Relaxed structures from a DFT study of Ti on Si's site at the Si core of the Frank partial of vacancy type in SiC (P63mc)

They can include metastable forms and reference structures, such as a clean host or a free molecule. Learned potentials proposed many of the starting structures, and made any amorphous part.

The host after the guest has left (360 C and 360 Si atoms), relaxed in r2SCAN:
720
Lattice="15.9459 -19.0004 0.0069 16.0182 19.0004 0.1043 0 0 12.3107" pbc="T T T"
C 15.931 -9.07 0.039
Si 14.173 -8.364 0.03
Si 10.652 -5.572 0.024
Si 21.263 -10.884 0.05
C 21.247 -8.996 0.056
Si 19.466 -8.439 0.053
Si 24.794 -8.034 0.068
C 19.467 -6.554 0.073
C 14.186 -6.487 0.054
Si 15.971 -5.931 0.071
Si 21.22 -5.878 0.078
C 16.016 -4.061 0.103
C 21.225 -4.02 0.096
C 10.699 -3.708 0.072
Si 17.778 -3.442 0.107
Si 22.961 -3.355 0.088
Si 12.537 -3.336 0.104
C 17.854 -1.569 0.141
C 23.068 -1.503 0.099
C 8.986 2.867 0.125
C 19.508 3.412 0.137
Si 21.274 3.957 0.12
Si 16.031 4.057 0.147
C 10.687 5.608 0.12
Si 7.118 5.748 0.073
C 21.287 5.826 0.096
C 16.009 5.931 0.121
Si 12.455 6.379 0.121
Si 17.77 6.568 0.112
C 7.126 7.656 0.071
C 12.465 8.259 0.102
C 17.766 8.461 0.093
Si 10.657 8.688 0.093
Si 15.989 9.08 0.095
C 10.658 10.571 0.074
C 12.68 -1.511 0.184
Si 10.97 -0.869 0.235
Si 16.117 -0.937 0.154
Si 21.321 -0.942 0.151
C 16.118 0.928 0.183
C 21.359 0.9 0.227
Si 19.577 1.543 0.185
Si 14.383 1.551 0.203
C 14.291 3.411 0.16
Si 10.73 3.749 0.157
C 11.035 0.919 0.294
Si 9.216 1.026 0.403
Si 6.352 0.23 1.234
C 7.99 -3.319 1.415
Si 4.453 -2.306 1.432
C 4.491 -0.357 1.361
C 25.346 0.385 1.401
C 16.794 -16.748 1.491
C 18.623 -14.198 1.532
C 13.244 -14.03 1.518
Si 15.041 -13.482 1.528
C 9.73 -11.098 1.53
Si 13.288 -10.816 1.548
C 7.94 -8.391 1.508
Si 11.508 -8.147 1.547
C 6.158 -5.677 1.486
Si 7.963 -5.225 1.471
C 2.624 -2.901 1.463
Si 24.209 -1.123 1.546
Si 0.806 0.327 1.458
C 6.349 2.286 1.489
Si 2.671 2.881 1.485
Si 20.409 -13.517 1.557
C 15.044 -11.565 1.552
C 20.401 -11.588 1.582
Si 18.607 -10.996 1.571
C 18.593 -9.098 1.588
C 13.262 -8.926 1.563
C 23.921 -8.745 1.607
Si 16.824 -8.457 1.584
Si 22.112 -8.31 1.602
C 16.833 -6.568 1.607
C 22.108 -6.445 1.614
C 11.51 -6.265 1.563
Si 18.598 -5.941 1.615
Si 13.329 -5.832 1.596
Si 23.859 -5.726 1.613
C 18.629 -4.069 1.64
C 13.385 -3.983 1.639
C 23.835 -3.916 1.615
Si 15.168 -3.419 1.647
Si 20.376 -3.413 1.641
Si 9.808 -3.011 1.614
Si 25.478 -2.98 1.607
C 29.112 -2.929 1.6
C 30.929 -0.299 1.588
Si 27.26 0.505 1.57
C 27.393 2.522 1.59
Si 29.21 3.032 1.6
Si 8.036 3.31 1.638
Si 23.917 3.756 1.564
C 8.029 5.221 1.624
C 23.948 5.618 1.586
C 18.644 5.925 1.65
Si 25.761 6.007 1.617
Si 20.421 6.494 1.633
C 9.796 7.985 1.634
Si 7.98 8.376 1.612
C 15.119 8.426 1.637
C 20.418 8.38 1.621
Si 23.993 8.718 1.615
Si 13.325 8.947 1.637
Si 18.655 9.073 1.627
C 13.313 10.85 1.618
C 18.639 10.973 1.614
Si 11.504 11.31 1.609
Si 22.198 11.412 1.609
Si 16.855 11.634 1.614
C 11.485 13.234 1.595
C 16.836 13.557 1.6
Si 13.214 14.095 1.601
Si 18.634 14.174 1.591
Si 14.979 16.761 1.585
C 15.262 -1.555 1.69
C 20.457 -1.551 1.681
Si 13.537 -0.915 1.72
Si 18.711 -0.943 1.684
C 18.714 0.924 1.715
Si 16.966 1.561 1.711
C 11.676 3.323 1.706
C 22.119 3.337 1.668
C 16.9 3.437 1.684
Si 13.406 3.992 1.694
Si 18.649 4.048 1.674
C 13.369 5.844 1.663
Si 9.776 6.1 1.651
Si 15.123 6.539 1.656
C 9.94 -1.179 1.804
C 13.559 0.927 1.751
Si 11.821 1.508 1.807
Si 22.208 1.492 1.845
C 8.756 -0.068 2.052
C 7.277 -0.561 2.62
Si 24.501 1.251 2.836
Si 7.174 -2.511 2.91
Si 3.569 0.306 2.937
C 14.054 -16.689 3.033
Si 15.883 -16.095 3.035
Si 8.841 -7.851 3.047
C 8.824 -5.952 3.027
Si 5.307 -4.949 3.019
C 5.34 -3.004 2.981
C 1.726 -0.323 2.984
C 3.59 2.238 3.015
Si 5.406 2.909 3.038
C 15.919 -14.17 3.063
Si 17.716 -13.555 3.075
Si 12.387 -13.295 3.059
C 17.717 -11.637 3.102
C 12.384 -11.382 3.08
Si 15.942 -10.968 3.097
Si 21.263 -10.887 3.129
Si 10.636 -10.569 3.071
C 15.93 -9.073 3.116
C 21.247 -9 3.136
C 10.596 -8.678 3.079
Si 14.173 -8.365 3.109
Si 19.468 -8.437 3.132
C 14.186 -6.487 3.133
C 24.797 -6.177 3.15
Si 15.971 -5.93 3.148
Si 10.652 -5.572 3.101
Si 26.514 -5.261 3.148
C 10.698 -3.708 3.149
Si 22.98 -3.327 3.144
C 26.485 -3.329 3.144
Si 28.16 -2.332 3.137
C 23.143 -1.429 3.121
C 28.095 -0.273 3.121
Si 29.983 0.358 3.122
C 24.718 3.072 3.099
Si 26.558 3.321 3.132
C 5.385 4.872 3.089
Si 23.082 6.312 3.136
C 7.126 7.655 3.149
C 23.078 8.191 3.15
C 21.3 10.841 3.149
Si 19.535 11.584 3.149
C 14.141 13.498 3.143
C 19.522 13.505 3.133
Si 15.924 14.19 3.138
C 15.901 16.119 3.126
Si 17.727 16.752 3.108
Si 24.796 -8.044 3.151
C 19.471 -6.55 3.151
Si 21.226 -5.872 3.154
C 16.015 -4.061 3.181
C 21.239 -4.006 3.171
Si 17.777 -3.441 3.183
Si 12.536 -3.336 3.182
C 17.851 -1.567 3.216
Si 16.116 -0.936 3.229
Si 21.345 -0.923 3.215
C 16.121 0.93 3.249
C 8.986 2.867 3.203
C 14.291 3.411 3.235
C 19.498 3.416 3.216
Si 10.73 3.749 3.234
Si 21.26 3.977 3.201
Si 16.031 4.057 3.22
C 26.608 5.245 3.151
C 10.687 5.608 3.197
Si 7.118 5.747 3.151
C 21.281 5.839 3.174
C 16.009 5.93 3.196
Si 12.456 6.378 3.198
Si 17.771 6.569 3.186
C 12.467 8.257 3.179
C 17.766 8.462 3.169
Si 10.659 8.685 3.171
Si 21.321 8.949 3.156
Si 15.989 9.08 3.172
C 10.662 10.567 3.151
C 15.97 10.983 3.157
Si 14.17 11.557 3.155
C 12.678 -1.511 3.26
Si 10.969 -0.869 3.312
C 21.28 0.909 3.338
Si 19.542 1.546 3.271
Si 14.384 1.551 3.275
C 11.034 0.92 3.371
Si 9.215 1.026 3.48
Si 6.352 0.23 4.312
C 4.491 -0.358 4.441
Si 7.963 -5.226 4.548
C 7.99 -3.319 4.493
C 2.623 -2.902 4.543
Si 4.452 -2.306 4.511
Si 0.791 0.325 4.533
C 25.256 0.449 4.467
C 16.786 -16.752 4.568
C 18.62 -14.201 4.61
C 13.235 -14.038 4.595
Si 15.033 -13.488 4.605
Si 20.407 -13.519 4.635
C 15.04 -11.57 4.63
C 9.729 -11.103 4.606
Si 18.606 -10.998 4.648
Si 13.284 -10.822 4.624
C 13.26 -8.93 4.64
C 7.94 -8.391 4.585
Si 11.508 -8.147 4.624
C 11.51 -6.265 4.64
C 6.158 -5.677 4.564
Si 24.211 -1.111 4.633
Si 27.185 0.528 4.617
C 6.349 2.285 4.567
Si 2.667 2.878 4.562
C 20.4 -11.59 4.659
C 18.593 -9.098 4.664
C 23.921 -8.751 4.686
Si 16.824 -8.458 4.661
Si 22.113 -8.31 4.679
C 16.834 -6.569 4.684
C 22.11 -6.443 4.69
Si 18.599 -5.94 4.692
Si 13.329 -5.832 4.673
Si 23.858 -5.718 4.686
C 18.63 -4.068 4.715
C 13.384 -3.983 4.716
C 23.832 -3.899 4.683
Si 15.166 -3.418 4.723
Si 20.38 -3.411 4.714
Si 9.808 -3.011 4.692
Si 25.483 -2.978 4.685
C 29.102 -2.93 4.68
C 20.469 -1.551 4.743
C 30.895 -0.304 4.663
C 27.37 2.517 4.667
Si 29.191 3.026 4.677
Si 8.036 3.31 4.716
Si 23.882 3.784 4.652
Si 18.638 4.054 4.749
C 8.029 5.22 4.702
C 23.936 5.634 4.669
C 13.37 5.843 4.741
C 18.64 5.93 4.726
Si 25.756 5.998 4.691
Si 9.777 6.1 4.729
Si 15.124 6.538 4.733
Si 20.415 6.506 4.709
C 9.797 7.984 4.712
Si 7.98 8.373 4.69
C 15.121 8.425 4.715
C 20.416 8.388 4.698
Si 23.993 8.718 4.691
Si 13.327 8.945 4.715
Si 18.653 9.076 4.704
C 13.316 10.846 4.697
C 18.637 10.975 4.692
Si 11.506 11.303 4.691
Si 22.197 11.412 4.686
Si 16.853 11.635 4.693
C 11.489 13.219 4.682
C 16.835 13.557 4.679
Si 13.211 14.093 4.681
Si 18.633 14.173 4.669
Si 14.967 16.757 4.664
C 15.258 -1.554 4.764
Si 13.535 -0.914 4.795
Si 18.711 -0.941 4.754
C 13.559 0.928 4.824
C 18.679 0.924 4.794
Si 16.945 1.562 4.789
C 11.675 3.324 4.784
C 16.891 3.439 4.761
C 22.092 3.352 4.75
Si 13.407 3.992 4.771
C 9.941 -1.178 4.881
Si 11.82 1.509 4.882
Si 22.154 1.506 4.927
C 8.757 -0.068 5.13
C 7.278 -0.561 5.698
Si 7.174 -2.511 5.988
Si 3.564 0.305 6.014
Si 24.457 1.261 5.951
C 14.041 -16.691 6.109
Si 15.875 -16.097 6.111
C 15.914 -14.172 6.14
Si 12.381 -13.299 6.137
Si 10.635 -10.57 6.147
Si 8.841 -7.853 6.125
C 8.824 -5.952 6.105
Si 5.307 -4.95 6.096
C 5.34 -3.005 6.059
C 1.714 -0.324 6.06
C 3.588 2.237 6.091
Si 5.405 2.908 6.115
Si 17.714 -13.556 6.151
C 17.715 -11.638 6.179
C 12.381 -11.385 6.158
Si 15.94 -10.97 6.174
Si 21.262 -10.887 6.206
C 15.93 -9.075 6.192
C 21.247 -9 6.212
C 10.595 -8.679 6.156
Si 14.172 -8.366 6.185
Si 19.467 -8.438 6.209
Si 24.795 -8.045 6.225
C 19.47 -6.551 6.228
C 14.185 -6.488 6.209
C 24.795 -6.178 6.221
Si 15.97 -5.931 6.225
Si 21.225 -5.874 6.231
Si 10.652 -5.572 6.179
Si 26.511 -5.263 6.227
C 21.235 -4.009 6.245
C 10.699 -3.708 6.227
Si 22.973 -3.328 6.217
C 26.477 -3.333 6.225
Si 28.142 -2.326 6.215
C 23.126 -1.428 6.192
C 28.033 -0.267 6.193
Si 29.948 0.359 6.198
C 24.694 3.081 6.18
Si 26.541 3.319 6.209
C 5.384 4.871 6.166
C 26.6 5.242 6.229
Si 7.118 5.747 6.229
C 21.272 5.855 6.25
Si 23.073 6.327 6.216
C 7.126 7.654 6.227
C 23.075 8.201 6.228
C 17.767 8.463 6.248
Si 10.659 8.684 6.25
Si 21.319 8.952 6.236
C 10.661 10.566 6.232
C 21.299 10.843 6.228
C 15.969 10.984 6.235
Si 14.169 11.558 6.234
Si 19.534 11.585 6.227
C 14.138 13.501 6.224
C 19.523 13.505 6.211
Si 15.922 14.191 6.217
C 15.895 16.121 6.204
Si 17.722 16.751 6.185
C 16.013 -4.061 6.256
Si 17.774 -3.442 6.257
Si 12.537 -3.335 6.259
C 17.843 -1.569 6.283
C 12.68 -1.51 6.338
Si 16.11 -0.935 6.302
Si 21.327 -0.925 6.286
C 16.106 0.931 6.328
Si 19.503 1.55 6.341
C 8.986 2.867 6.28
C 14.288 3.412 6.314
C 19.481 3.422 6.292
Si 10.731 3.748 6.312
Si 21.235 3.999 6.276
Si 16.027 4.058 6.299
C 10.688 5.607 6.276
C 16.009 5.932 6.275
Si 12.457 6.378 6.276
Si 17.77 6.571 6.265
C 12.467 8.256 6.257
Si 15.989 9.08 6.25
Si 10.971 -0.868 6.391
C 11.037 0.92 6.449
C 21.229 0.907 6.401
Si 14.375 1.552 6.353
Si 9.217 1.026 6.558
Si 6.352 0.23 7.389
C 4.49 -0.358 7.516
C 16.786 -16.751 7.643
C 6.158 -5.677 7.642
Si 7.963 -5.226 7.626
C 7.991 -3.319 7.571
C 2.623 -2.902 7.619
Si 4.452 -2.307 7.588
Si 0.783 0.327 7.61
C 25.207 0.443 7.605
C 6.349 2.285 7.644
Si 2.667 2.878 7.638
C 18.62 -14.2 7.686
C 13.232 -14.037 7.673
Si 15.032 -13.487 7.683
Si 20.408 -13.518 7.712
C 15.04 -11.569 7.708
C 20.4 -11.589 7.737
C 9.729 -11.1 7.683
Si 18.606 -10.998 7.724
Si 13.284 -10.821 7.701
C 18.592 -9.099 7.741
C 13.26 -8.93 7.717
Si 16.823 -8.458 7.736
C 7.939 -8.391 7.665
Si 11.508 -8.147 7.701
C 11.51 -6.265 7.718
Si 24.173 -1.128 7.72
C 30.873 -0.3 7.739
Si 27.146 0.539 7.727
C 27.361 2.517 7.743
Si 23.867 3.808 7.724
C 23.93 5.65 7.746
Si 18.633 14.173 7.746
Si 14.958 16.761 7.743
C 23.921 -8.747 7.765
Si 22.112 -8.311 7.756
C 16.831 -6.57 7.76
C 22.107 -6.446 7.767
Si 18.595 -5.943 7.769
Si 13.329 -5.831 7.75
Si 23.857 -5.726 7.757
C 18.622 -4.072 7.791
C 13.385 -3.982 7.794
C 23.829 -3.914 7.751
Si 15.168 -3.418 7.802
Si 20.367 -3.419 7.785
Si 9.809 -3.01 7.769
Si 25.469 -2.977 7.76
C 29.091 -2.916 7.761
C 15.262 -1.553 7.845
C 20.432 -1.561 7.799
Si 18.689 -0.941 7.823
Si 29.186 3.026 7.754
Si 8.037 3.309 7.794
C 16.887 3.44 7.842
C 22.07 3.382 7.811
Si 18.635 4.056 7.832
C 8.029 5.22 7.78
C 13.37 5.844 7.82
C 18.639 5.931 7.808
Si 25.754 6.003 7.769
Si 9.776 6.1 7.807
Si 15.124 6.538 7.813
Si 20.415 6.504 7.795
C 9.796 7.984 7.79
Si 7.98 8.375 7.769
C 15.12 8.426 7.793
C 20.417 8.387 7.78
Si 23.991 8.717 7.772
Si 13.326 8.947 7.793
Si 18.654 9.075 7.784
C 13.313 10.848 7.775
C 18.638 10.975 7.77
Si 11.503 11.309 7.772
Si 22.197 11.412 7.765
Si 16.854 11.635 7.77
C 11.483 13.231 7.767
C 16.836 13.557 7.756
Si 13.206 14.1 7.761
Si 13.537 -0.914 7.875
C 13.56 0.928 7.907
C 18.653 0.925 7.867
Si 22.077 1.535 7.948
Si 16.93 1.563 7.866
C 11.676 3.323 7.862
Si 13.406 3.992 7.851
C 9.942 -1.178 7.959
Si 11.821 1.509 7.963
C 8.758 -0.068 8.207
C 7.278 -0.56 8.775
Si 24.246 1.333 8.941
C 5.34 -3.004 9.136
Si 7.174 -2.511 9.065
C 1.718 -0.323 9.131
Si 3.565 0.306 9.088
C 14.054 -16.678 9.183
Si 15.884 -16.092 9.187
C 15.92 -14.167 9.216
Si 17.717 -13.554 9.228
Si 12.386 -13.291 9.216
C 12.383 -11.379 9.237
Si 15.944 -10.965 9.25
Si 10.635 -10.569 9.225
C 10.595 -8.678 9.234
Si 8.841 -7.852 9.203
C 8.825 -5.952 9.182
Si 5.307 -4.949 9.174
C 23.033 -1.507 9.215
C 3.589 2.238 9.168
Si 5.405 2.908 9.192
C 24.702 3.095 9.232
C 5.385 4.872 9.243
C 17.718 -11.636 9.256
Si 21.263 -10.885 9.285
C 15.931 -9.072 9.268
C 21.247 -8.997 9.292
Si 14.172 -8.364 9.261
Si 19.465 -8.44 9.286
Si 24.793 -8.036 9.307
C 19.465 -6.556 9.306
C 14.185 -6.487 9.286
C 24.79 -6.163 9.304
Si 15.97 -5.931 9.302
Si 21.217 -5.88 9.307
Si 10.652 -5.572 9.257
Si 26.502 -5.243 9.312
C 16.015 -4.061 9.335
C 21.217 -4.024 9.32
C 10.699 -3.707 9.304
Si 17.776 -3.442 9.338
Si 22.948 -3.358 9.275
Si 12.538 -3.335 9.337
C 26.458 -3.297 9.312
Si 28.132 -2.308 9.302
Si 21.277 -0.939 9.331
C 27.997 -0.235 9.305
Si 29.948 0.375 9.288
Si 26.549 3.33 9.276
C 26.603 5.25 9.306
Si 7.118 5.748 9.306
C 21.277 5.843 9.339
Si 23.078 6.315 9.306
Si 17.77 6.57 9.346
C 7.125 7.655 9.305
C 23.077 8.194 9.311
C 12.465 8.258 9.335
C 17.766 8.463 9.327
Si 10.657 8.687 9.327
Si 21.321 8.95 9.317
Si 15.989 9.08 9.329
C 10.658 10.57 9.31
C 21.3 10.842 9.306
C 15.97 10.984 9.312
Si 14.17 11.559 9.311
Si 19.535 11.584 9.306
C 14.141 13.502 9.298
C 19.523 13.505 9.288
Si 15.923 14.192 9.292
C 15.898 16.121 9.276
Si 17.723 16.752 9.26
C 17.851 -1.568 9.37
C 12.681 -1.51 9.417
Si 16.115 -0.935 9.386
C 16.114 0.931 9.417
C 21.189 0.897 9.438
Si 19.487 1.546 9.41
Si 14.38 1.552 9.437
C 8.986 2.867 9.358
C 14.289 3.412 9.394
C 19.486 3.419 9.373
Si 10.731 3.748 9.39
Si 21.249 3.982 9.363
Si 16.028 4.057 9.381
C 10.688 5.608 9.353
C 16.009 5.931 9.355
Si 12.456 6.379 9.354
Si 10.971 -0.869 9.469
C 11.037 0.92 9.528
Si 9.217 1.026 9.636
Si 6.352 0.231 10.466
C 7.991 -3.319 10.648
C 4.491 -0.357 10.592
C 16.792 -16.748 10.72
C 7.94 -8.391 10.742
C 6.158 -5.677 10.719
Si 7.963 -5.225 10.704
C 2.624 -2.901 10.695
Si 4.453 -2.306 10.665
Si 0.796 0.329 10.681
C 23.876 0.735 10.695
C 6.349 2.286 10.721
Si 2.67 2.881 10.716
C 18.622 -14.198 10.764
C 13.259 -14.005 10.751
Si 15.049 -13.469 10.76
Si 20.409 -13.517 10.789
C 15.05 -11.557 10.785
C 20.401 -11.588 10.814
C 9.729 -11.101 10.761
Si 18.607 -10.997 10.802
Si 13.289 -10.815 10.778
C 18.591 -9.099 10.819
C 13.262 -8.926 10.794
C 23.92 -8.745 10.842
Si 16.823 -8.457 10.815
Si 22.116 -8.302 10.834
Si 11.508 -8.146 10.779
C 16.831 -6.569 10.839
C 22.113 -6.43 10.846
C 11.51 -6.265 10.796
Si 18.596 -5.943 10.847
Si 13.329 -5.831 10.828
Si 23.864 -5.688 10.84
C 23.835 -3.852 10.836
Si 9.808 -3.011 10.847
Si 25.461 -2.856 10.836
C 29.104 -2.921 10.83
Si 23.898 -1.082 10.792
C 30.904 -0.297 10.808
C 27.432 2.614 10.815
Si 29.233 3.07 10.827
Si 23.909 3.753 10.816
C 23.94 5.615 10.836
Si 25.756 6.002 10.847
Si 7.98 8.377 10.846
C 18.638 10.974 10.848
Si 11.504 11.311 10.846
Si 22.198 11.412 10.843
Si 16.854 11.635 10.848
C 11.487 13.232 10.836
C 16.836 13.557 10.832
Si 13.211 14.099 10.834
Si 18.634 14.174 10.823
Si 14.97 16.763 10.814
C 18.626 -4.07 10.872
C 13.386 -3.983 10.872
Si 15.169 -3.419 10.88
Si 20.376 -3.418 10.871
C 15.263 -1.554 10.924
C 20.459 -1.555 10.902
Si 18.707 -0.944 10.914
Si 27.265 0.645 10.947
Si 22.136 1.442 10.939
Si 8.036 3.31 10.871
C 11.676 3.323 10.94
C 22.12 3.304 10.887
C 16.894 3.437 10.922
Si 13.406 3.992 10.929
Si 18.642 4.051 10.912
C 8.029 5.221 10.857
C 13.369 5.844 10.897
C 18.642 5.927 10.887
Si 9.776 6.101 10.884
Si 15.123 6.539 10.891
Si 20.418 6.499 10.875
C 9.795 7.985 10.868
C 15.119 8.426 10.871
C 20.417 8.384 10.859
Si 23.993 8.718 10.85
Si 13.325 8.947 10.87
Si 18.654 9.074 10.862
C 13.313 10.849 10.852
C 9.941 -1.178 11.037
Si 13.538 -0.915 10.954
C 13.56 0.927 10.987
C 18.689 0.922 10.965
Si 11.821 1.508 11.041
Si 16.952 1.56 10.957
C 8.757 -0.068 11.285
C 7.277 -0.56 11.853
Si 25.082 1.191 12.011
Si 7.174 -2.511 12.143
C 5.34 -3.004 12.213
C 1.723 -0.322 12.21
Si 3.567 0.307 12.166
C 3.59 2.239 12.246
C 14.067 -16.676 12.263
Si 15.89 -16.088 12.268
C 15.925 -14.163 12.295
Si 17.72 -13.552 12.308
Si 12.403 -13.276 12.293
C 17.719 -11.634 12.336
C 12.39 -11.37 12.314
Si 15.945 -10.963 12.33
Si 10.637 -10.569 12.303
C 10.596 -8.678 12.312
Si 8.842 -7.851 12.281
C 8.825 -5.951 12.26
Si 5.307 -4.949 12.251
Si 5.406 2.909 12.27
C 24.773 3.027 12.323
C 5.385 4.872 12.321
Si 17.726 16.753 12.337
C 24.793 -6.16 12.376
Si 26.507 -5.236 12.372
C 26.473 -3.282 12.362
Si 28.175 -2.312 12.372
C 28.181 -0.255 12.386
Si 30.014 0.365 12.365
Si 26.599 3.384 12.37
C 26.623 5.279 12.39
Si 23.084 6.311 12.376
C 23.078 8.191 12.386
Si 21.322 8.949 12.392
C 21.301 10.842 12.383
C 15.97 10.984 12.39
Si 14.17 11.559 12.387
Si 19.535 11.584 12.383
C 14.142 13.501 12.374
C 19.523 13.505 12.366
Si 15.925 14.191 12.369
C 15.901 16.121 12.354
